Relaxed crystal structures

NdRuSi3 (I4mm), relaxed in r2SCAN:
{"group": "I4mm", "cell": {"a": 4.214, "c": 9.932}, "sites": [["Nd", "2a", 0, 0, 0], ["Ru", "2a", 0, 0, 0.3427], ["Si", "2a", 0, 0, 0.5785], ["Si", "4b", 0, 0.5, 0.2376]]}

LaOsSi3 (I4mm), relaxed in r2SCAN:
{"group": "I4mm", "cell": {"a": 4.286, "c": 9.989}, "sites": [["La", "2a", 0, 0, 0], ["Os", "2a", 0, 0, 0.3423], ["Si", "2a", 0, 0, 0.5782], ["Si", "4b", 0, 0.5, 0.2372]]}

LaRuSi2P (I4mm), relaxed in r2SCAN:
{"group": "I4mm", "cell": {"a": 4.229, "c": 10.016}, "sites": [["La", "2a", 0, 0, 0], ["Ru", "2a", 0, 0, 0.3348], ["P", "2a", 0, 0, 0.5686], ["Si", "4b", 0, 0.5, 0.2319]]}

LaTcSi3 (I4mm), relaxed in PBEsol:
{"group": "I4mm", "cell": {"a": 4.248, "c": 10.077}, "sites": [["La", "2a", 0, 0, 0], ["Tc", "2a", 0, 0, 0.3423], ["Si", "2a", 0, 0, 0.5774], ["Si", "4b", 0, 0.5, 0.2347]]}

LaBeSi3 (I4mm), relaxed in r2SCAN:
{"group": "I4mm", "cell": {"a": 4.396, "c": 9.057}, "sites": [["La", "2a", 0, 0, 0], ["Be", "2a", 0, 0, 0.3589], ["Si", "2a", 0, 0, 0.6235], ["Si", "4b", 0, 0.5, 0.2499]]}

YBeSi3 (I4mm), relaxed in r2SCAN:
{"group": "I4mm", "cell": {"a": 4.327, "c": 8.714}, "sites": [["Y", "2a", 0, 0, 0], ["Be", "2a", 0, 0, 0.3584], ["Si", "2a", 0, 0, 0.6186], ["Si", "4b", 0, 0.5, 0.2494]]}

ZrRuSi3 (I4mm), relaxed in r2SCAN:
{"group": "I4mm", "cell": {"a": 4.012, "c": 9.876}, "sites": [["Zr", "2a", 0, 0, 0], ["Ru", "2a", 0, 0, 0.3307], ["Si", "2a", 0, 0, 0.5613], ["Si", "4b", 0, 0.5, 0.2175]]}

LaRhSi2B (I4mm), relaxed in r2SCAN:
{"group": "I4mm", "cell": {"a": 4.065, "c": 9.727}, "sites": [["La", "2a", 0, 0, 0], ["Rh", "2a", 0, 0, 0.3541], ["B", "2a", 0, 0, 0.59], ["Si", "4b", 0, 0.5, 0.2304]]}

YRuSi3 (I4mm), relaxed in r2SCAN:
{"group": "I4mm", "cell": {"a": 4.14, "c": 9.883}, "sites": [["Y", "2a", 0, 0, 0], ["Ru", "2a", 0, 0, 0.3429], ["Si", "2a", 0, 0, 0.577], ["Si", "4b", 0, 0.5, 0.2345]]}
